Relaxed structures from a DFT study of a Si dangling bond (backed by two Si and one Ge) near the interface of SiO2 on Si0.75Ge0.25(110) strained to Si

They can include metastable forms and reference structures, such as a clean host or a free molecule. Learned potentials proposed many of the starting structures, and made any amorphous part.

A periodic cell (Ge48H11O146Si256, net moment 1 μB), relaxed in HSE06:
461
Lattice="10.8886 11.5491 0 -10.8886 11.5491 0 -0.1192 0.8476 31.2664" pbc="T T T"
Si 1.506 4.1 0.559
Si -2.922 6.085 0.64
Si -9.374 11.88 0.635
Si 1.501 11.874 0.642
Si 1.512 15.649 0.554
Si -2.93 17.639 0.63
Si 2.863 6.038 0.686
Si 1.471 7.905 0.659
Si -8.154 9.885 0.725
Si 2.732 9.886 0.724
Si -2.945 13.708 0.654
Si 7.938 13.719 0.654
Si 2.863 17.593 0.683
Si 1.468 19.457 0.665
Si 6.702 8.042 0.847
Si -2.826 9.946 0.813
Si 8.066 9.943 0.81
Si -7.975 13.771 0.786
Si 2.903 13.758 0.79
Si -4.179 8.039 0.851
Si -4.264 11.778 0.878
Si 6.631 11.777 0.868
Si -4.15 15.68 0.9
Si 6.688 15.691 0.852
Si 0.011 0.311 2.512
Si -1.388 2.207 2.469
Si 0.016 4.128 2.464
Si -1.394 6.029 2.472
Si 0.009 11.853 2.521
Si -1.384 13.753 2.469
Si 0.015 15.677 2.456
Si -1.4 17.576 2.464
Ge 0.018 7.955 2.576
Si -1.347 9.93 2.619
Ge 0.015 19.504 2.579
Si -1.344 21.481 2.617
Si 4.022 6.054 2.72
Si -6.898 9.908 2.711
Si 3.989 9.91 2.71
Si 4.027 17.599 2.717
Ge -5.495 7.997 2.804
Ge 5.392 7.999 2.804
Si -5.543 11.8 2.804
Si 5.346 11.802 2.795
Si -6.843 13.73 2.802
Si 4.05 13.734 2.8
Ge -5.496 15.678 2.813
Ge 5.405 15.678 2.824
Si 1.283 4.166 4.493
Si -2.686 6.049 4.498
Si -9.654 11.822 4.549
Si -2.73 13.749 4.464
Si 8.161 13.746 4.47
Si 1.28 15.716 4.489
Si -2.69 17.596 4.491
Si 2.667 6.051 4.611
Si 1.299 7.947 4.617
Ge -8.245 9.906 4.649
Ge -2.701 9.908 4.603
Ge 8.189 9.911 4.6
Si -4.1 11.843 4.628
Si 1.238 11.819 4.552
Si 6.786 11.843 4.622
Si 2.666 17.6 4.606
Si 1.3 19.496 4.618
Si -4.062 7.949 4.679
Si 6.828 7.95 4.676
Ge 2.646 9.904 4.651
Ge -8.281 13.753 4.655
Ge 2.607 13.754 4.65
Si -4.032 15.684 4.665
Si 6.862 15.684 4.669
Si -0.039 0.245 6.513
Ge -1.423 2.17 6.482
Ge -0.022 4.154 6.497
Si 4.083 6.046 6.506
Si -1.392 6.093 6.466
Si -0.04 11.795 6.512
Ge -1.426 13.721 6.478
Ge -0.023 15.703 6.494
Si -1.395 17.641 6.461
Si 4.082 17.595 6.502
Si -5.455 7.974 6.573
Si -0.027 7.982 6.553
Si 5.436 7.974 6.573
Si -6.802 9.902 6.57
Si -1.376 9.891 6.582
Si 4.088 9.901 6.57
Si -5.428 11.81 6.566
Si 5.46 11.81 6.562
Ge -6.811 13.76 6.595
Ge 4.077 13.76 6.592
Si -5.418 15.697 6.559
Si 5.471 15.698 6.558
Si -0.029 19.53 6.551
Si -1.377 21.44 6.581
Ge -2.767 6.066 8.422
Ge -2.766 17.614 8.42
Si 1.335 4.11 8.48
Ge 2.717 6.055 8.473
Si -4.142 8.011 8.525
Si 1.338 8.001 8.475
Si 6.748 8.01 8.525
Si -8.15 9.875 8.501
Si -2.744 9.9 8.496
Si 2.739 9.876 8.501
Si 8.145 9.901 8.495
Ge -9.542 11.819 8.471
Si -4.096 11.818 8.492
Ge 1.345 11.819 8.471
Si 6.792 11.818 8.49
Si -2.764 13.741 8.467
Si 8.124 13.741 8.468
Si -8.187 13.773 8.533
Si 2.701 13.773 8.531
Si -4.114 15.653 8.494
Si 1.334 15.659 8.478
Si 6.774 15.653 8.493
Ge 2.716 17.603 8.47
Si 1.336 19.549 8.474
Si -1.399 2.19 10.389
Si -0.011 4.086 10.407
Ge -1.342 6.065 10.394
Si 4.078 6.09 10.428
Si 0.019 8.025 10.428
Si -1.376 9.903 10.409
Ge -5.485 11.815 10.443
Si -0.036 11.822 10.435
Ge 5.404 11.816 10.442
Si -1.399 13.739 10.389
Si -0.011 15.635 10.405
Ge -1.342 17.614 10.393
Si 4.078 17.639 10.426
Si 0.019 19.574 10.427
Si -1.376 21.452 10.409
Si -0.036 23.371 10.435
Si -5.459 7.989 10.477
Si 5.43 7.989 10.477
Si -6.855 9.862 10.468
Si 4.034 9.863 10.468
Si -6.879 13.753 10.465
Si 4.009 13.753 10.463
Ge -5.473 15.675 10.458
Ge 5.415 15.675 10.456
Si 1.319 4.103 12.346
Ge 2.676 6.069 12.349
Si -2.756 13.744 12.313
Si 8.133 13.744 12.314
Si 1.319 15.652 12.345
Ge 2.676 17.618 12.347
Ge -2.752 6.056 12.379
Si -4.144 7.995 12.432
Si 1.308 8.025 12.402
Si 6.744 7.995 12.432
Si -8.181 9.902 12.414
Ge -2.726 9.902 12.383
Si 2.708 9.902 12.414
Ge 8.162 9.902 12.383
Si -9.544 11.806 12.352
Si -4.113 11.838 12.398
Si 1.345 11.806 12.352
Si 6.776 11.838 12.398
Si -8.212 13.737 12.39
Si 2.677 13.737 12.389
Si -4.105 15.645 12.408
Si 6.784 15.645 12.407
Ge -2.753 17.605 12.378
Si 1.307 19.574 12.401
Ge -1.364 2.218 14.243
Ge -1.364 13.767 14.242
Si 0.011 4.156 14.29
Si -1.355 6.067 14.301
Ge 4.102 6.068 14.327
Si -0.025 7.982 14.348
Si -5.47 11.827 14.317
Ge 0.019 11.781 14.341
Si 5.419 11.827 14.317
Si -6.832 13.721 14.294
Si 4.057 13.721 14.293
Si -5.465 15.621 14.321
Si 5.424 15.622 14.32
Si 0.011 15.705 14.288
Si -1.355 17.616 14.3
Ge 4.102 17.618 14.325
Si -0.026 19.531 14.347
Ge 0.018 23.33 14.341
Si -5.461 8.037 14.389
Si 5.427 8.037 14.39
Si -6.856 9.922 14.382
Si -1.402 9.864 14.371
Si 4.033 9.922 14.382
Si -1.402 21.413 14.371
Si 1.462 4.101 16.145
Si 1.462 15.65 16.143
Ge -2.811 6.059 16.188
Si -4.13 11.827 16.244
Si 6.758 11.827 16.244
Si -8.107 13.72 16.25
Si 2.781 13.72 16.249
Si -4.145 15.639 16.25
Si 6.744 15.639 16.249
Ge -2.811 17.608 16.187
Si 2.731 6.037 16.263
Si -2.811 9.909 16.253
Si 8.077 9.909 16.254
Si -9.529 11.851 16.326
Si 1.36 11.852 16.325
Ge -2.685 13.744 16.261
Ge 8.204 13.744 16.261
Si 2.73 17.587 16.261
Si -4.199 8.021 16.386
Ge 1.305 7.973 16.358
Si 6.689 8.021 16.387
Si -8.178 9.926 16.366
Si 2.711 9.925 16.366
Ge 1.305 19.523 16.358
Si -1.369 5.939 18.043
Si -1.369 17.489 18.042
Si 0.195 4.199 18.063
Si 0.194 15.748 18.059
Si -1.214 2.33 18.168
Si 4.042 5.982 18.2
Si -0.231 7.978 18.243
Si -1.478 9.978 18.162
Si -5.434 11.796 18.199
Si -0.028 11.816 18.248
Si 5.454 11.796 18.199
Si -6.767 13.73 18.195
Si 4.121 13.73 18.195
Si -1.214 13.879 18.167
Si -5.436 15.654 18.217
Si 5.451 15.654 18.215
Si 4.041 17.532 18.197
Si -0.232 19.527 18.243
Si -1.479 21.527 18.163
Si -0.029 23.365 18.248
Si -5.607 7.947 18.364
Si 5.281 7.946 18.365
Si -6.89 9.979 18.369
Si 3.999 9.978 18.37
O -2.283 5.498 19.346
O -2.283 17.047 19.345
H -7.688 13.721 19.369
H 3.199 13.721 19.368
O -2.243 14.301 19.383
O 8.644 14.301 19.383
O 1.047 4.343 19.481
O -4.457 11.73 19.522
O 6.43 11.73 19.524
O 1.047 15.892 19.477
O 3.121 5.959 19.56
O -2.355 10.126 19.552
O 8.532 10.126 19.554
O -10.033 11.591 19.616
O 0.856 11.593 19.616
O -4.49 15.646 19.573
O 6.397 15.647 19.571
O 3.12 17.511 19.556
O -7.762 10.291 19.744
O 3.126 10.29 19.745
O -4.802 7.685 19.797
O 6.087 7.685 19.798
Si -2.918 4.124 19.924
Si -2.916 15.673 19.924
Si 1.917 5.336 20.425
Si 1.917 16.884 20.421
Si 0.287 7.929 20.52
Si -3.463 10.87 20.455
Si 7.424 10.87 20.456
Si 0.288 19.477 20.519
Si -9.115 10.659 20.57
Si 1.773 10.659 20.57
O 1.029 6.559 20.989
O 1.084 9.261 20.98
O 1.029 18.106 20.988
O 1.087 20.808 20.98
H -1.027 7.959 21.186
H -1.025 19.509 21.188
Si -4.777 8.201 21.323
Si 6.111 8.2 21.325
O -4.232 9.722 21.291
O 6.654 9.721 21.293
O -2.623 4.132 21.485
O -2.812 11.905 21.508
O 8.073 11.905 21.511
O -2.618 15.682 21.485
O 2.493 4.517 21.679
O 2.494 16.062 21.671
O -8.935 11.468 21.945
O 1.956 11.468 21.946
O -6.252 8.233 22.003
O 4.636 8.23 22.005
O -3.897 7.228 22.293
O -3.897 18.777 22.295
O -7.811 13.655 22.581
O 3.08 13.654 22.585
O -5.946 15.521 22.575
O 4.943 15.521 22.572
Si -7.54 15.237 22.74
Si 3.349 15.238 22.736
Si -2.172 4.603 22.939
Si -2.17 16.152 22.94
O -1.71 6.161 23.01
Si -3.191 12.384 23.004
Si 7.695 12.383 23.007
O -4.281 13.565 23.012
O 6.605 13.564 23.017
O -1.709 17.71 23.012
Si -8.818 12.531 23.153
Si 2.073 12.529 23.156
O -0.938 3.715 23.451
Si -2.787 7.278 23.489
O -0.935 15.265 23.453
Si -2.787 18.827 23.491
O 0.695 1.689 23.632
Si -6.434 8.35 23.608
Si 4.451 8.345 23.609
O 0.697 13.236 23.635
Si -4.81 14.965 23.598
Si 6.077 14.966 23.599
O -2.464 8.869 23.663
O -2.467 20.418 23.667
O -3.532 4.385 23.81
O -3.872 11.161 23.773
O 7.014 11.161 23.777
O -1.86 12.821 23.778
O 9.026 12.82 23.781
O -3.53 15.934 23.81
O -7.663 9.305 23.979
O 3.221 9.299 23.981
Si -0.688 2.291 24.179
O 4.105 6.878 24.216
O -5.055 8.919 24.249
O 5.83 8.917 24.25
Si -0.686 13.839 24.18
O 4.107 18.431 24.215
O 2.936 4.05 24.272
O 2.934 15.608 24.266
Si -3.652 9.716 24.41
Si 7.232 9.714 24.412
O -8.216 11.788 24.462
O 2.676 11.784 24.464
H 0.395 9.197 24.836
O 0.802 10.062 24.847
H 0.401 20.739 24.814
O 0.802 21.607 24.841
Si -8.492 10.275 24.974
Si 2.398 10.272 24.977
O -5.546 14.823 25.042
O 5.338 14.829 25.042
O -3.052 6.854 25.051
O -3.05 18.401 25.053
Si -6.989 15.352 25.559
Si 3.893 15.358 25.555
Si 3.606 18.258 25.748
O -0.773 2.542 25.785
Si 3.607 6.703 25.75
O -0.772 14.088 25.786
O 2.006 6.959 25.869
O 2.005 18.517 25.863
O -3.288 9.942 25.965
O 7.592 9.938 25.968
O -0.595 7.155 26.134
O -0.594 18.705 26.141
O -1.821 4.888 26.34
O 4.009 5.239 26.303
Si -2.075 6.481 26.29
O -1.816 16.435 26.339
O 4.003 16.793 26.301
Si -2.074 18.028 26.292
O -8.001 10.034 26.503
O 2.892 10.029 26.506
H -4.226 12.27 26.477
H 6.643 12.26 26.48
O -7.616 14.245 26.534
O 3.26 14.248 26.522
O -6.516 7.849 26.583
O 4.374 7.843 26.584
Si 0.806 7.048 26.945
Si 0.81 18.597 26.945
Si -1.421 3.449 26.958
Si -4.111 10.906 26.99
Si 6.771 10.899 26.997
Si -1.417 14.997 26.959
O -5.562 10.271 27.198
O 5.326 10.257 27.226
Si -6.804 9.277 27.285
Si 4.082 9.266 27.294
O -2.749 7.043 27.642
O -2.743 14.365 27.65
O 8.141 14.361 27.645
O -2.752 18.581 27.645
O -9.492 12.872 27.818
O 1.394 12.869 27.82
O 0.877 5.792 27.927
O 1.002 8.332 27.889
O 0.892 17.333 27.917
O 1.01 19.875 27.897
Si 2.664 13.848 27.955
Si -8.226 13.855 27.963
O -0.398 3.606 28.204
O -0.391 15.154 28.202
O -3.388 10.911 28.433
O 7.506 10.913 28.434
O -1.003 12.046 28.574
O 9.89 12.047 28.575
O 2.182 3.659 28.715
O -1.198 9.451 28.738
O 2.189 15.197 28.717
O -1.192 21.001 28.731
Si 0.797 4.479 28.835
O -7.021 8.888 28.844
O 3.852 8.863 28.849
O 3.764 13.064 28.847
Si 0.807 16.025 28.831
O -3.494 4.965 28.943
O -7.138 13.081 28.877
Si -3.457 6.561 29.004
Si -10.327 12.136 28.983
Si 0.558 12.136 28.985
Si -3.415 14.915 29.018
Si 7.469 14.918 29.011
O -3.502 16.509 28.96
Si -3.458 18.105 29.009
O -4.964 7.149 29.091
Si 0.364 9.201 29.072
O 1.125 10.628 29.148
Si -1.948 10.838 29.104
Si 8.947 10.836 29.103
O -4.934 14.399 29.1
O 5.947 14.41 29.104
O -4.964 18.693 29.096
Si 0.369 20.75 29.073
O 1.13 22.177 29.145
Si -6.118 7.993 29.854
Si 4.767 7.981 29.86
Si 4.811 13.635 29.933
Si -6.077 13.658 29.947
O -2.572 6.994 30.304
O -2.563 14.471 30.334
O 8.319 14.48 30.331
O -2.567 18.547 30.301
O 0.554 4.858 30.388
O -10.204 12.887 30.413
O 0.678 12.884 30.416
O 0.564 16.411 30.381
O 0.495 8.525 30.53
O 0.494 20.08 30.534
O 3.799 6.967 30.674
O -2.051 10.93 30.706
O 8.844 10.923 30.705
O 3.783 18.542 30.66
O -5.389 12.491 30.824
O 5.52 12.476 30.803
O -5.371 9 30.869
O 5.507 9.001 30.867
H -7.32 10.747 30.86
H 3.566 10.755 30.859
O 3.997 14.612 30.929
O -6.867 14.667 30.936
H 5.592 16.579 31.004

A periodic cell (Ge48H11O146Si256, charge -1), relaxed in HSE06:
461
Lattice="10.8886 11.5491 0 -10.8886 11.5491 0 -0.1192 0.8476 31.2664" pbc="T T T"
Si 1.518 4.097 0.558
Si -2.925 6.093 0.649
Si -9.391 11.876 0.65
Si 1.509 15.646 0.568
Si -4.442 15.695 0.611
Si -2.996 17.518 0.641
Si 2.877 6.036 0.68
Si 1.474 7.896 0.677
Si -8.162 9.886 0.735
Si 2.73 9.881 0.737
Si 1.498 11.869 0.654
Si 7.934 13.712 0.663
Si -3.028 13.841 0.652
Si 2.861 17.591 0.691
Si 1.467 19.455 0.677
Si 8.054 9.91 0.819
Si -2.833 9.975 0.819
Si -7.982 13.755 0.794
Si 2.9 13.754 0.797
Si 6.723 7.984 0.855
Si -4.175 8.057 0.857
Si -4.246 11.83 0.866
Si 6.634 11.76 0.873
Si 6.69 15.691 0.86
Si -1.416 13.765 2.432
Si -1.423 17.566 2.436
Si -0.004 0.3 2.52
Si -1.387 2.207 2.474
Si 0.02 4.128 2.462
Si -1.392 6.03 2.475
Si -0.008 11.874 2.52
Si 0.002 15.675 2.463
Ge 0.011 7.962 2.583
Si -1.349 9.939 2.621
Ge 0.002 19.485 2.582
Si -1.35 21.468 2.621
Si 4.05 6.021 2.714
Si -6.896 9.916 2.714
Si 3.995 9.899 2.716
Ge -5.417 15.676 2.749
Si 4.028 17.601 2.723
Ge -5.498 8.002 2.806
Ge 5.394 7.986 2.8
Si -5.543 11.81 2.787
Si 5.345 11.796 2.797
Si 4.051 13.73 2.805
Si -6.816 13.759 2.797
Ge 5.403 15.677 2.829
Si 1.289 4.166 4.49
Si -2.688 6.05 4.5
Si -9.651 11.824 4.547
Si 1.233 11.82 4.545
Si 8.159 13.745 4.471
Si -2.727 13.757 4.452
Si 1.279 15.715 4.485
Si -2.685 17.586 4.483
Si 2.675 6.05 4.592
Si 1.303 7.943 4.617
Ge -8.246 9.905 4.649
Ge -2.705 9.917 4.602
Ge 2.643 9.905 4.65
Ge 8.183 9.9 4.602
Si 6.788 11.838 4.622
Si -4.104 11.853 4.615
Ge -8.272 13.753 4.636
Si 2.664 17.599 4.608
Si 1.298 19.497 4.614
Si 6.827 7.937 4.675
Si -4.06 7.953 4.678
Ge 2.604 13.753 4.652
Si -4.038 15.683 4.653
Si 6.862 15.684 4.672
Si -0.038 0.243 6.51
Ge -1.421 2.17 6.481
Ge -0.02 4.154 6.492
Si 4.082 6.042 6.496
Si -1.39 6.093 6.465
Si -0.04 11.797 6.51
Ge -1.429 13.719 6.468
Si -5.413 15.697 6.55
Ge -0.025 15.702 6.491
Si -1.396 17.64 6.454
Si 4.082 17.596 6.502
Si -5.455 7.976 6.571
Si -0.026 7.984 6.55
Si 5.436 7.97 6.57
Si -6.801 9.906 6.567
Si -1.376 9.892 6.579
Si 4.088 9.897 6.568
Si -5.427 11.814 6.557
Si 5.459 11.807 6.561
Ge -6.812 13.763 6.586
Ge 4.077 13.758 6.591
Si 5.469 15.697 6.559
Si -0.028 19.528 6.55
Si -1.376 21.438 6.579
Ge -2.767 6.067 8.419
Ge -2.767 17.612 8.413
Si 1.336 4.11 8.477
Ge 2.719 6.054 8.465
Si -4.141 8.012 8.523
Si 1.338 8 8.473
Si 6.747 8.008 8.522
Si -8.148 9.876 8.499
Si -2.744 9.902 8.493
Si 2.74 9.875 8.5
Si 8.145 9.898 8.493
Ge -9.542 11.819 8.468
Si -4.096 11.82 8.485
Ge 1.346 11.818 8.467
Si 6.793 11.816 8.487
Si -2.763 13.743 8.46
Si 8.125 13.74 8.466
Si -8.185 13.774 8.527
Si 2.701 13.773 8.53
Si -4.119 15.653 8.489
Si 1.333 15.658 8.475
Si 6.775 15.653 8.492
Ge 2.716 17.603 8.469
Si 1.337 19.551 8.472
Si -1.399 2.189 10.388
Si -0.011 4.086 10.403
Ge -1.342 6.066 10.391
Si 4.078 6.089 10.423
Si 0.019 8.026 10.426
Si -1.376 9.904 10.407
Ge -5.484 11.817 10.438
Si -0.036 11.823 10.432
Ge 5.404 11.815 10.44
Si -1.401 13.739 10.384
Si -0.011 15.635 10.403
Ge -1.343 17.614 10.387
Si 4.078 17.639 10.424
Si 0.019 19.573 10.425
Si -1.376 21.452 10.407
Si -0.035 23.37 10.432
Si -5.459 7.99 10.476
Si 5.431 7.988 10.476
Si -6.854 9.863 10.466
Si 4.035 9.861 10.467
Si -6.879 13.754 10.461
Si 4.009 13.752 10.462
Ge -5.471 15.675 10.456
Ge 5.415 15.675 10.455
Si 1.319 4.103 12.344
Ge 2.676 6.069 12.344
Si -9.544 11.806 12.35
Si 1.345 11.806 12.349
Si -2.755 13.745 12.31
Si 8.133 13.744 12.312
Si 1.319 15.652 12.343
Ge 2.676 17.618 12.345
Ge -2.752 6.057 12.377
Si -4.144 7.996 12.43
Si 1.308 8.025 12.4
Si 6.745 7.995 12.431
Si -8.18 9.902 12.412
Ge -2.726 9.903 12.381
Si 2.708 9.902 12.412
Ge 8.163 9.902 12.381
Si -4.113 11.839 12.395
Si 6.776 11.838 12.396
Si -8.211 13.738 12.387
Si 2.677 13.737 12.388
Si -4.106 15.645 12.407
Si 6.784 15.645 12.406
Ge -2.751 17.605 12.376
Si 1.307 19.574 12.399
Ge -1.364 2.219 14.241
Ge -1.364 13.768 14.24
Si 0.012 4.157 14.288
Si -1.356 6.067 14.3
Ge 4.101 6.069 14.324
Si -0.026 7.983 14.346
Si -5.469 11.828 14.315
Ge 0.019 11.782 14.339
Si 5.419 11.828 14.315
Si -6.832 13.722 14.292
Si 4.057 13.722 14.292
Si -5.464 15.622 14.32
Si 5.424 15.622 14.318
Si 0.012 15.706 14.288
Si -1.356 17.616 14.299
Ge 4.101 17.618 14.324
Si -0.025 19.531 14.345
Ge 0.019 23.33 14.339
Si -5.461 8.038 14.389
Si 5.428 8.037 14.389
Si -6.856 9.923 14.381
Si -1.402 9.865 14.37
Si 4.033 9.922 14.381
Si -1.402 21.413 14.37
Si 1.462 4.102 16.143
Si 1.462 15.651 16.144
Ge -2.811 6.059 16.187
Si -4.13 11.828 16.243
Si 6.758 11.827 16.243
Si -8.107 13.721 16.248
Si 2.782 13.721 16.248
Si -4.145 15.64 16.249
Si 6.743 15.64 16.248
Ge -2.811 17.608 16.187
Si 2.731 6.038 16.261
Si -2.811 9.909 16.254
Si 8.077 9.909 16.253
Si -9.529 11.852 16.324
Si 1.36 11.852 16.324
Ge -2.684 13.745 16.259
Ge 8.204 13.745 16.26
Si 2.731 17.587 16.26
Si -4.2 8.022 16.386
Ge 1.305 7.974 16.357
Si 6.689 8.021 16.387
Si -8.177 9.926 16.366
Si 2.712 9.926 16.366
Ge 1.305 19.523 16.356
Si -1.369 5.94 18.042
Si -1.37 17.489 18.043
Si 0.194 4.2 18.059
Si 0.195 15.749 18.061
Si -1.215 2.331 18.166
Si 4.042 5.983 18.197
Si -0.232 7.979 18.242
Si -1.479 9.98 18.162
Si -5.434 11.796 18.198
Si -0.028 11.817 18.244
Si 5.455 11.795 18.199
Si -6.767 13.73 18.194
Si 4.122 13.73 18.194
Si -1.214 13.88 18.166
Si -5.436 15.654 18.216
Si 5.452 15.655 18.215
Si 4.042 17.533 18.197
Si -0.232 19.527 18.241
Si -1.478 21.528 18.161
Si -0.029 23.367 18.245
Si -5.606 7.947 18.365
Si 5.283 7.946 18.367
Si -6.891 9.979 18.37
Si 3.999 9.978 18.37
O -2.281 5.499 19.347
O -2.282 17.047 19.347
H -7.687 13.721 19.368
H 3.202 13.722 19.369
O -2.244 14.301 19.382
O 8.646 14.302 19.384
O 1.046 4.344 19.478
O -4.459 11.73 19.524
O 6.431 11.729 19.523
O 1.047 15.893 19.48
O 3.12 5.961 19.557
O -2.353 10.131 19.555
O 8.535 10.128 19.553
O -10.033 11.595 19.614
O 0.855 11.593 19.613
O -4.491 15.647 19.572
O 6.398 15.648 19.57
O 3.12 17.512 19.556
O -7.762 10.293 19.745
O 3.127 10.292 19.745
O -4.802 7.684 19.799
O 6.086 7.682 19.8
Si -2.916 4.125 19.925
Si -2.917 15.673 19.925
Si 1.917 5.336 20.422
Si 1.917 16.888 20.422
Si 0.286 7.93 20.518
Si -3.463 10.872 20.457
Si 7.426 10.869 20.456
Si 0.285 19.48 20.517
Si -9.117 10.662 20.569
Si 1.772 10.661 20.569
O 1.029 6.559 20.986
O 1.084 9.261 20.977
O 1.028 18.11 20.986
O 1.083 20.812 20.977
H -1.028 7.959 21.185
H -1.028 19.509 21.185
Si -4.774 8.199 21.326
Si 6.115 8.197 21.328
O -4.232 9.721 21.291
O 6.658 9.719 21.291
O -2.622 4.132 21.486
O -2.818 11.909 21.512
O 8.073 11.906 21.51
O -2.622 15.678 21.485
O 2.493 4.515 21.673
O 2.496 16.071 21.676
O -8.938 11.47 21.945
O 1.951 11.472 21.943
O -6.248 8.229 22.007
O 4.64 8.23 22.008
O -3.892 7.227 22.294
O -3.894 18.774 22.296
O -7.818 13.656 22.584
O 3.071 13.659 22.575
O -5.948 15.517 22.572
O 4.943 15.519 22.573
Si -7.543 15.239 22.74
Si 3.347 15.24 22.738
Si -2.173 4.6 22.942
Si -2.173 16.15 22.941
O -1.709 6.158 23.012
Si -3.193 12.384 23.011
Si 7.694 12.38 23.008
O -4.285 13.563 23.023
O 6.604 13.562 23.016
O -1.708 17.707 23.007
Si -8.821 12.53 23.157
Si 2.067 12.534 23.152
O -0.94 3.711 23.452
Si -2.783 7.277 23.493
O -0.941 15.261 23.452
Si -2.782 18.824 23.494
O 0.691 1.685 23.639
Si -6.431 8.346 23.613
Si 4.458 8.348 23.614
O 0.692 13.238 23.634
Si -4.815 14.967 23.604
Si 6.075 14.963 23.601
O -2.461 8.868 23.663
O -2.46 20.416 23.658
O -3.534 4.383 23.811
O -3.874 11.157 23.774
O 7.014 11.155 23.771
O -1.862 12.818 23.783
O 9.024 12.817 23.782
O -3.536 15.936 23.809
O -7.657 9.305 23.981
O 3.236 9.313 23.98
Si -0.691 2.288 24.185
O 4.101 6.883 24.218
Si -0.69 13.839 24.188
O 4.108 18.428 24.219
O 2.931 4.059 24.267
O -5.049 8.912 24.25
O 5.843 8.909 24.251
O 2.934 15.604 24.269
Si -3.65 9.713 24.413
Si 7.242 9.71 24.41
O -8.215 11.783 24.461
O 2.678 11.793 24.456
O 0.807 10.068 24.822
O 0.805 21.608 24.835
H 0.397 9.206 24.871
H 0.389 20.75 24.9
Si -8.49 10.272 24.978
Si 2.401 10.281 24.972
O -5.556 14.831 25.044
O 5.336 14.824 25.042
O -3.048 6.853 25.053
O -3.041 18.402 25.055
Si -7.001 15.357 25.561
Si 3.893 15.353 25.56
O -0.781 2.542 25.789
Si 3.601 6.712 25.754
O -0.773 14.092 25.789
Si 3.608 18.256 25.754
O 1.998 6.966 25.865
O 2.008 18.513 25.869
O -3.281 9.939 25.965
O 7.618 9.94 25.961
O -0.597 7.159 26.145
O -0.587 18.701 26.141
O -1.821 4.888 26.342
O 3.996 5.245 26.303
Si -2.076 6.482 26.298
O -1.814 16.436 26.345
O 4.007 16.789 26.302
Si -2.073 18.031 26.307
O -7.998 10.029 26.505
O 2.882 10.041 26.502
H -4.211 12.266 26.483
H 6.705 12.271 26.482
O -7.639 14.241 26.517
O 3.259 14.244 26.525
O -6.512 7.847 26.585
O 4.362 7.859 26.58
Si -1.424 3.449 26.966
Si 0.807 7.046 26.952
Si -4.102 10.902 26.996
Si 6.793 10.902 26.987
Si -1.424 14.996 26.971
Si 0.812 18.592 26.953
O -5.557 10.269 27.191
O 5.328 10.288 27.153
Si -6.798 9.276 27.289
Si 4.089 9.292 27.281
O -2.755 7.042 27.647
O -2.74 14.346 27.652
O 8.137 14.363 27.651
O -2.74 18.608 27.651
O -9.51 12.864 27.817
O 1.396 12.862 27.824
O 0.883 5.779 27.917
O 1.009 8.323 27.902
O 0.899 17.329 27.924
O 1.012 19.873 27.899
Si -8.232 13.836 27.954
Si 2.665 13.843 27.961
O -0.4 3.605 28.208
O -0.387 15.152 28.204
O -3.382 10.893 28.437
O 7.499 10.884 28.436
O -0.998 12.038 28.579
O 9.879 12.034 28.584
O 2.182 3.642 28.704
O -1.191 9.445 28.745
O 2.192 15.194 28.719
O -1.191 20.989 28.741
Si 0.805 4.471 28.835
O -7.016 8.889 28.846
O 3.884 8.926 28.841
O -7.136 13.043 28.837
O 3.769 13.061 28.848
Si 0.808 16.021 28.839
O -3.542 16.513 28.83
O -3.494 4.965 28.948
Si -3.459 6.561 29.013
O 5.913 7.179 29.049
Si -10.336 12.13 28.99
Si 0.562 12.13 28.993
Si -3.448 14.927 29.001
Si 7.467 14.918 29.02
Si -3.481 18.1 28.999
O -4.967 7.148 29.097
Si 0.371 9.195 29.086
Si -1.942 10.83 29.114
Si 8.94 10.819 29.114
O -4.961 14.38 29.05
O 5.945 14.412 29.11
Si 0.37 20.743 29.081
O 1.126 22.173 29.147
O 1.131 10.622 29.152
Si 4.767 7.998 29.848
Si -6.118 7.996 29.864
Si -6.084 13.633 29.92
Si 4.812 13.632 29.94
O -2.575 6.996 30.31
O -2.604 14.53 30.332
O 8.317 14.479 30.338
O -2.597 18.493 30.307
O 0.565 4.856 30.384
O -10.211 12.88 30.419
O 0.687 12.88 30.42
O 0.57 16.407 30.388
O 0.499 8.522 30.543
O 0.505 20.072 30.538
O 3.736 7.014 30.616
O -2.047 10.922 30.714
O 8.834 10.911 30.713
O 3.782 18.546 30.667
O -5.366 12.492 30.807
O 5.524 12.472 30.805
O -5.368 9.005 30.873
O 5.511 8.98 30.887
H -7.328 10.759 30.869
H 3.563 10.75 30.871
O -6.932 14.597 30.896
O 3.994 14.606 30.935
H 5.592 16.578 31.013
